Relaxed structures: amorphous Si64N36 at 2.604 g/cm³

A learned potential made each cell by melting and quenching, and DFT then relaxed it at 0 K.

A cell of the glass, at a fixed density (36 N and 64 Si atoms), relaxed in r2SCAN+rVV10:
100
Lattice="11.3645 0 0 0 11.3645 0 0 0 11.3645" pbc="T T T"
Si 7.051 5.373 0.002
N 0.613 8.286 0.102
Si 4.606 0.298 0.344
Si 4.288 4.587 0.552
Si 2.149 8.948 0.57
N 3.826 6.318 0.666
Si 6.973 7.653 0.76
N 1.812 10.571 0.81
Si 0.709 5.138 0.911
Si 9.313 6.769 0.864
Si 9.757 10.579 1.242
Si 0.531 0.308 1.284
Si 10.796 8.477 1.479
Si 10 4.337 1.613
N 5.017 4.27 2.148
Si 6.809 4.253 2.082
N 2.654 8.351 2.131
Si 3.013 6.664 2.172
Si 7.123 1.831 2.264
N 1.641 5.557 2.26
Si 4.979 0.842 2.698
Si 6.339 7.967 2.927
N 0.16 8.58 3.105
Si 8.421 11.307 3.052
Si 1.451 0.303 3.534
Si 1.811 9.166 3.478
Si 10.673 3.306 3.643
Si 7.359 5.987 3.551
Si 6.252 10.264 3.622
Si 4.249 4.528 3.712
N 3.787 6.271 3.726
N 2.814 3.546 3.813
Si 1.36 4.578 3.753
Si 3.179 1.808 4.168
Si 10.441 8.626 4.504
Si 8.933 6.949 4.835
Si 9.627 10.74 4.95
N 1.403 5.858 4.952
N 5.164 4.217 5.144
Si 2.851 6.814 5.139
N 2.382 8.544 5.072
Si 6.632 5.085 5.489
Si 0.239 0.45 5.588
N 9.951 5.777 5.624
Si 9.585 4.11 5.658
N 7.877 3.946 5.989
Si 0.128 6.348 5.985
N 11.294 8.076 5.969
Si 6.477 9.886 5.977
Si 7.391 7.725 6.428
Si 1.293 8.989 6.46
Si 2.877 1.888 6.599
Si 4.662 3.308 6.562
N 6.231 6.406 6.59
N 3.368 6.531 6.802
N 0.925 10.628 6.788
N 5.94 2.103 6.922
Si 8.367 11.131 6.879
N 8.71 1.496 7.11
N 10.495 3.52 7.066
Si 10.456 1.807 7.167
Si 7.512 2.751 7.209
N 0.648 5.847 7.557
Si 4.874 6.147 7.634
Si 4.888 10.009 7.689
Si 4.898 0.968 7.821
N 4.832 4.442 7.941
Si 2.11 6.562 8.026
N 1.727 8.329 8.18
Si 11.152 4.559 8.288
Si 0.621 11.041 8.471
N 11.224 1.213 8.625
Si 8.136 8.058 8.6
N 7.36 3.66 8.709
Si 9.153 10.104 8.847
Si 2.952 9.405 8.981
N 9.807 5.274 9.107
N 4.932 7.119 9.133
N 10.889 9.864 9.14
Si 5.966 8.58 9.185
Si 5.683 3.776 9.3
N 0.799 3.676 9.411
N 2.105 10.876 9.351
N 2.545 5.977 9.562
Si 8.519 4.325 9.787
Si 9.662 6.836 9.815
Si 0.08 8.355 9.76
Si 5.544 1.606 10.054
Si 0.102 2.193 10.073
Si 1.941 4.551 10.389
Si 3.726 6.962 10.406
N 3.178 8.614 10.557
N 5.569 4.72 10.738
Si 2.379 0.241 10.914
Si 8.236 10.793 10.866
N 1.042 1.336 11.242
Si 9.509 2.834 11.207
Si 6.176 9.732 11.175
Si 7.572 1.569 11.309
N 3.046 3.675 11.267

A cell of the glass, at a fixed density (36 N and 64 Si atoms), relaxed in r2SCAN+rVV10:
100
Lattice="11.3645 0 0 0 11.3645 0 0 0 11.3645" pbc="T T T"
N 5.687 10.415 0.054
N 10.827 4.066 0.373
Si 4.763 6.215 0.466
N 1.223 6.511 0.546
N 6.133 5.183 0.716
N 10.138 11.141 0.678
Si 9.194 3.785 0.847
Si 1.537 8.247 0.838
Si 8.68 0.755 0.888
N 3.315 8.572 0.874
N 7.757 7.354 1.023
Si 0.423 5.182 1.39
Si 5.833 0.01 1.572
Si 4.681 2.115 1.555
Si 2.187 1.34 1.703
N 9.072 2.281 1.688
Si 9.251 8.136 1.709
Si 7.252 5.867 1.848
N 7.533 0.013 1.908
Si 11.299 0.064 2.018
N 8.743 5.02 1.96
Si 4.057 7.618 2.18
Si 1.711 3.525 2.399
Si 10.047 6.08 2.644
Si 0.929 9.421 2.727
N 5.239 8.587 3.03
Si 2.674 10.914 3.204
Si 9.373 2.599 3.445
N 6.53 6.139 3.409
Si 4.914 10.266 3.519
Si 5.392 2.967 3.596
Si 7.984 11.25 3.597
Si 8.462 8.974 3.818
Si 3.248 4.178 3.914
Si 2.803 6.565 3.864
Si 0.018 3.62 4.004
Si 6.479 7.792 3.965
Si 10.144 0.546 4.091
Si 6.313 4.822 4.614
Si 0.814 8.108 4.613
Si 10.396 5.51 4.941
Si 6.74 1.393 4.987
Si 2.046 0.51 5.231
Si 8.487 4.09 5.203
N 2.717 3.667 5.518
Si 4.357 6.83 5.636
N 5.905 7.671 5.594
Si 10.041 8.771 5.576
Si 1.285 2.693 5.667
Si 5.529 10.983 5.846
N 5.038 5.182 5.925
Si 9.833 11.016 6.293
Si 3.833 0.968 6.708
Si 3.931 4.02 6.679
Si 1.666 8.043 6.726
Si 8.328 2.305 6.751
N 3.325 7.45 6.898
Si 11.321 6.306 7.01
Si 6.908 7.875 7.018
Si 7.402 10.19 7.183
N 4.611 2.524 7.278
N 0.687 2.962 7.334
Si 1.351 10.994 7.282
N 11.053 0.294 7.47
Si 9.27 7.574 7.487
Si 10.645 1.979 7.782
N 2.984 4.863 7.882
N 1.395 9.336 7.891
N 2.742 0.436 7.991
Si 1.232 4.532 7.977
N 7.449 2.376 8.332
Si 3.481 6.472 8.302
Si 5.692 2.333 8.643
Si 5.702 6.897 8.901
N 7.431 10.251 8.966
N 5.244 0.754 9.311
N 10.216 2.468 9.418
Si 3.515 0.235 9.507
N 2.37 7.177 9.465
Si 1.894 8.913 9.503
Si 8.651 9.02 9.511
N 1.029 4.623 9.697
N 7.002 6.035 9.698
Si 8.466 2.347 9.771
N 5.474 3.545 9.875
N 3.378 9.863 9.866
Si 6.572 11.274 10.1
Si 0.175 3.246 10.386
Si 6.732 4.556 10.548
Si 1.999 5.835 10.533
N 5.409 7.713 10.611
N 7.871 0.97 10.715
Si 7.267 7.499 10.749
Si 2.25 1.872 10.778
N 8.183 3.706 10.81
N 0.728 9.095 10.842
Si 4.07 3.459 10.983
N 3.571 5.193 11.058
Si 4.448 9.208 11.056
Si 10.352 9.549 11.269

A cell of the glass, at a fixed density (36 N and 64 Si atoms), relaxed in r2SCAN+rVV10:
100
Lattice="11.3645 0 0 0 11.3645 0 0 0 11.3645" pbc="T T T"
N 5.121 11.213 0.079
Si 1.964 0.868 0.477
Si 1.377 5.758 0.503
Si 10.114 0.352 0.614
Si 8.186 8.076 0.648
Si 9.145 2.416 0.893
Si 6.277 10.19 0.901
Si 4.912 3.426 1.004
Si 4.201 0.957 1.114
Si 1.575 8.383 1.171
N 9.493 5.356 1.253
N 7.119 6.829 1.449
N 0.713 4.715 1.761
N 5.358 9.007 1.806
Si 10.457 4.054 1.944
Si 7.064 3.131 1.956
Si 7.989 5.459 2.124
N 7.124 11.169 2.088
N 2.549 9.41 2.315
Si 0.535 0.755 2.425
Si 5.926 7.525 2.534
Si 8.855 11.18 2.459
Si 9.248 8.88 2.668
N 4.49 0.143 2.805
Si 11.362 8.215 2.821
Si 4.129 9.688 2.789
Si 4.224 4.748 2.939
N 4.567 6.503 2.99
Si 1.809 4.629 3.148
Si 6.212 0.446 3.381
N 6.536 2.162 3.445
Si 1.258 10.047 3.414
N 9.946 3.5 3.585
Si 1.897 2.356 3.732
N 8.484 5.871 3.743
Si 10.053 1.705 3.881
N 6.741 8.008 4.021
Si 1.159 6.749 4.179
Si 3.518 7.278 4.205
Si 3.634 0.921 4.321
Si 8.37 7.516 4.281
N 4.286 8.889 4.354
N 4.838 4.181 4.527
Si 9.049 4.573 4.708
Si 6.209 3.164 4.841
N 6.231 10.882 4.867
Si 5.911 9.112 5.027
N 7.708 3.78 5.408
Si 2.29 10.73 5.463
N 3.391 6.362 5.728
Si 1.856 3.156 5.918
Si 3.807 4.681 5.855
N 0.664 7.02 5.872
N 10.116 5.125 5.959
N 8.927 7.604 5.953
Si 5.265 0.497 6.103
Si 9.951 1.736 6.302
N 6.051 2.184 6.343
Si 10.394 6.776 6.476
Si 11.111 3.837 6.594
N 6.237 8.477 6.605
Si 2.152 7.104 6.794
Si 7.879 2.732 6.882
Si 1.854 1.02 7.065
Si 7.68 7.705 7.197
Si 2.942 9.241 7.194
N 4.699 4.477 7.294
Si 5.12 2.862 7.829
N 7.253 6.1 7.778
Si 5.074 8.641 7.881
Si 11.163 0.801 8.116
N 0.06 4.277 8.239
N 10.539 7.03 8.237
Si 5.652 5.571 8.276
N 1.968 6.338 8.354
Si 7.974 4.667 8.495
N 8.225 8.686 8.524
Si 3.595 1.278 8.625
N 4.789 7.02 8.605
Si 0.376 5.858 8.874
Si 7.874 1.654 9.01
N 5.72 9.812 9.002
Si 0.151 2.852 9.289
Si 9.697 8.232 9.284
N 8.03 0.066 9.474
Si 3.279 6.809 9.469
Si 7.365 9.885 9.49
Si 2.774 9.217 9.562
Si 6.163 3.576 9.75
Si 4.514 10.741 9.837
N 9.023 4.797 9.856
Si 10.57 10.529 9.867
Si 9.378 3.072 10.121
Si 2.275 2.622 10.22
N 0.155 5.827 10.604
N 9.253 7.441 10.801
Si 1.225 10.112 10.925
Si 3.301 4.726 10.973
Si 9.8 5.836 10.986
N 7.328 9.344 11.208

A cell of the glass, at a fixed density (36 N and 64 Si atoms), relaxed in r2SCAN+rVV10:
100
Lattice="11.3645 0 0 0 11.3645 0 0 0 11.3645" pbc="T T T"
Si 1.071 2.665 0.125
Si 7.284 7.274 0.078
Si 3.097 9.469 0.099
N 8.796 4.354 0.611
N 5.669 6.748 0.639
Si 10.092 7.561 0.604
Si 0.163 10.121 0.623
N 0.201 6.163 0.78
N 3.945 10.727 0.845
Si 9.463 2.806 1.019
N 11.108 3.307 1
N 2.936 7.965 1.098
N 8.564 7.02 1.306
N 11.356 8.56 1.345
N 2.168 2.288 1.41
N 3.882 4.653 1.395
Si 1.265 7.446 1.648
Si 8.465 5.412 1.909
Si 5.321 5.63 1.946
N 0.241 11.277 1.896
Si 11.29 4.726 1.957
Si 6.374 1.446 2.247
Si 2.732 3.663 2.358
N 6.855 4.949 2.373
Si 1.357 1.116 2.491
Si 3.959 10.844 2.504
N 1.357 4.651 2.899
N 9.891 5.17 2.911
Si 3.59 7.791 2.894
Si 8.201 0.073 3.007
N 5.04 0.711 3.052
N 2.603 0.258 3.244
N 1.974 7.227 3.226
Si 8.978 2.294 3.299
Si 6.898 3.458 3.337
N 4.776 6.591 3.293
N 4.231 9.317 3.269
Si 10.576 11.168 3.387
N 3.356 2.98 3.806
Si 3.732 1.319 4.048
Si 11.21 1.969 4.042
Si 1.528 5.839 4.197
Si 9.85 5.574 4.641
Si 5.783 6.525 4.851
Si 4.975 9.642 4.876
N 0.061 6.263 4.999
Si 7.295 10.487 4.954
Si 5.852 4.222 5.243
Si 3.559 3.786 5.343
N 2.615 5.254 5.404
Si 8.07 6.916 5.433
Si 11.003 10.148 5.552
Si 8.945 9.031 5.912
Si 3.722 11.333 5.908
Si 0.154 2.398 6.303
Si 7.253 0.959 6.433
Si 9.718 3.991 6.366
Si 4.659 7.894 6.444
Si 7.465 3.245 6.531
Si 0.339 6.672 6.709
Si 1.805 10.229 6.821
Si 2.365 2.805 7.118
Si 2.027 5.105 7.146
Si 2.346 8.003 7.269
Si 11.059 0.387 7.385
Si 5.328 0.321 7.484
Si 5.94 9.379 7.827
Si 9.962 5.701 7.988
Si 8.242 9.094 8.144
N 1.145 11.121 8.198
Si 7.769 6.541 8.29
Si 8.199 0.298 8.425
Si 6.835 4.282 8.467
N 9.931 0.588 8.649
Si 3.896 1.738 8.619
Si 2.306 6.479 9.043
N 8.09 3.604 9.49
N 10.434 5.222 9.68
Si 1.708 0.078 9.812
N 3.334 0.592 9.84
Si 4.971 3.446 9.771
Si 7.854 1.98 10.064
Si 5.838 9.609 10.107
N 7.867 6.306 10.157
Si 10.335 0.69 10.311
N 3.454 6.139 10.324
Si 8.817 4.876 10.361
Si 0.611 5.463 10.394
Si 9.057 9.153 10.386
N 0.617 1.277 10.515
N 4.322 8.757 10.479
N 1.72 4.119 10.793
Si 4.734 0.191 10.875
N 1.586 10.067 10.936
Si 3.418 4.549 11.008
N 7.283 8.943 10.972
N 10.171 10.426 10.953
N 9.244 1.719 11.091
Si 4.244 7.277 11.233
Si 5.967 2.026 11.355

A cell of the glass, at a fixed density (36 N and 64 Si atoms), relaxed in r2SCAN+rVV10:
100
Lattice="11.3645 0 0 0 11.3645 0 0 0 11.3645" pbc="T T T"
Si 8.385 3.119 0.266
Si 0.805 7.566 0.278
Si 2.428 0.33 0.703
N 0.653 0.368 0.72
Si 11.336 2.047 0.811
N 2.993 3.439 0.766
Si 4.55 4.28 0.799
Si 8.52 5.477 0.791
Si 4.795 9.793 0.807
Si 10.941 10.41 0.826
N 3.067 10.095 0.896
N 9.637 2.101 1.096
N 5.062 8.06 1.075
Si 6.87 0.629 1.356
Si 6.327 2.878 1.427
N 0.493 8.99 1.569
N 5.788 10.691 1.856
Si 1.897 6.353 2.016
N 9.784 10.788 2.009
Si 2.199 9.288 2.123
N 3.001 1.099 2.175
N 0.695 2.737 2.247
Si 2.419 2.713 2.227
Si 9.094 0.982 2.383
Si 8.701 9.474 2.39
N 2.822 7.774 2.538
Si 3.689 5.002 2.742
Si 4.561 7.644 2.711
Si 10.784 8.51 3.188
N 4.765 6.105 3.454
Si 5.942 10.268 3.501
N 3.077 3.583 3.586
N 2.444 10.132 3.575
Si 3.261 0.273 3.699
Si 6.881 2.665 3.68
Si 11.015 2.778 3.674
Si 0.167 6.329 3.652
N 7.682 10.143 3.684
N 10.23 1.22 3.825
N 5.335 8.699 3.816
Si 9.726 4.785 4.045
N 4.906 0.069 4.31
N 0.027 9.602 4.424
N 2.472 1.225 4.936
Si 1.694 9.245 4.9
Si 10.598 11.164 4.879
Si 2.306 2.956 5.016
Si 7.521 4.516 4.974
Si 5.559 5.854 5.003
N 0.634 3.22 5.056
Si 5.525 1.481 5.195
Si 8.425 10.359 5.284
Si 1.764 6.834 5.418
Si 5.562 8.142 5.497
Si 10.909 4.251 6.009
N 2.444 10.024 6.245
N 0.164 0.211 6.33
Si 1.933 0.313 6.33
Si 3.681 5.366 6.34
Si 7.247 0.6 6.439
N 3.014 3.602 6.55
Si 7.639 8.63 6.693
Si 3.839 9.116 6.837
Si 4.15 2.121 7.102
Si 7.462 4.517 7.343
Si 0.706 5.862 7.272
N 2.801 1.063 7.66
Si 10.715 0.021 7.914
Si 8.794 1.404 7.906
Si 9.649 3.574 7.892
N 4.793 10.082 7.94
Si 6.527 10.315 7.891
Si 1.783 3.926 8.023
N 3.918 5.87 8.012
Si 3.223 7.425 8.433
Si 5.867 3.147 8.466
Si 8.816 7.562 8.49
Si 10.315 5.807 8.767
N 0.45 0.845 8.978
Si 0.091 2.571 9.114
Si 2.134 0.42 9.175
Si 10.447 9.3 9.156
Si 4.355 4.737 9.297
N 2.849 3.86 9.398
N 2.438 10.083 9.42
Si 1.382 8.608 9.509
Si 4.161 9.695 9.479
Si 7.431 1.834 9.79
N 4.232 7.985 9.76
Si 6.855 10.866 10.226
N 2.786 1.201 10.583
Si 7.651 7.132 10.556
N 5.2 10.383 10.64
Si 2.313 2.892 10.693
N 0.565 2.914 10.785
N 4.672 5.477 10.865
Si 5.236 7.165 10.919
N 10.004 9.778 10.851
Si 10.292 6.372 10.985
Si 8.332 9.272 11.353

A cell of the glass, at a fixed density (36 N and 64 Si atoms), relaxed in r2SCAN+rVV10:
100
Lattice="11.3645 0 0 0 11.3645 0 0 0 11.3645" pbc="T T T"
Si 7.703 9.648 0.054
Si 6.317 5.463 0.253
Si 11.236 6.26 0.516
N 2.749 4.227 0.605
N 4.831 6.313 0.693
N 10.469 0.526 0.78
Si 4.717 9.87 0.903
Si 2.877 2.486 0.982
N 6.311 9.134 1.06
Si 9.516 7.795 1.228
N 1.83 10.882 1.241
Si 9.332 10.71 1.454
Si 5.412 0.691 1.582
Si 7.357 3.921 1.649
Si 1.717 5.203 1.739
Si 0.548 0.612 1.823
N 4.393 2.144 1.815
N 3.697 8.761 1.819
Si 2.012 9.22 1.755
N 1.412 2.135 1.96
N 10.207 9.236 1.984
Si 4.233 7.108 2.121
N 8.163 7.344 2.273
Si 6.767 8.373 2.561
N 8.551 0.195 2.732
Si 5.256 3.342 2.833
N 2.961 6.06 2.758
Si 8.234 5.733 2.944
Si 1.008 3.456 3.092
N 5.601 7.231 3.182
N 11.175 0.026 3.347
Si 6.938 11.335 3.3
N 1.392 9.193 3.401
Si 11.058 9.631 3.498
Si 3.644 4.797 3.821
N 6.916 9.617 3.761
Si 9.679 0.815 3.92
Si 10.186 3.091 4.063
N 2.311 3.74 4.317
N 7.47 5.581 4.521
N 6.887 0.97 4.73
Si 10.44 6.373 4.703
Si 5.998 6.532 4.714
Si 2.503 9.754 4.709
Si 5.587 2.111 4.819
N 4.572 5.578 5.151
Si 9.824 8.537 5.346
Si 7.501 9.053 5.307
Si 3.653 0.699 5.393
Si 8.876 4.879 5.373
Si 2.234 2.631 5.709
Si 8.159 0.513 5.831
Si 11.324 2.138 5.927
Si 2.746 7.734 5.853
N 6.377 7.807 5.862
N 5.874 3.255 6.139
Si 0.778 6.513 6.354
N 7.613 10.332 6.478
Si 4.886 4.688 6.635
N 8.58 4.152 6.893
N 8.266 1.68 7.091
Si 1.873 10.027 7.097
Si 11.316 0.125 7.167
Si 7.227 3.066 7.166
Si 9.66 2.8 7.415
Si 6.156 7.603 7.577
Si 3.707 0.133 7.69
Si 3.004 3.705 7.667
N 5.789 5.856 7.691
Si 10.723 7.835 7.764
Si 3.269 8.106 8.027
Si 7.966 9.895 8.13
Si 1.362 5.272 8.252
N 4.912 8.555 8.348
N 7.603 8.165 8.387
N 6.661 3.427 8.724
Si 1.01 1.275 8.947
N 9.87 6.665 8.928
Si 9.849 10.902 8.962
Si 6.316 5.05 9.105
Si 3.364 1.95 9.198
Si 4.806 10.089 9.22
Si 0.293 9.603 9.523
Si 10.503 2.907 9.598
Si 10.807 5.31 9.675
Si 2.474 6.748 9.712
Si 8.383 7.26 9.668
Si 6.796 10.994 9.758
N 1.279 11.055 9.811
Si 5.603 2.685 9.927
N 7.238 6.03 10.168
N 5.222 4.47 10.426
N 3.835 10.075 10.728
Si 9.521 1.198 10.81
N 2.911 1.503 10.928
Si 2.489 11.188 11.013
Si 3.793 5.304 11.068
N 8.712 8.24 11.07
Si 1.112 8.066 11.168
Si 7.07 1.464 11.303
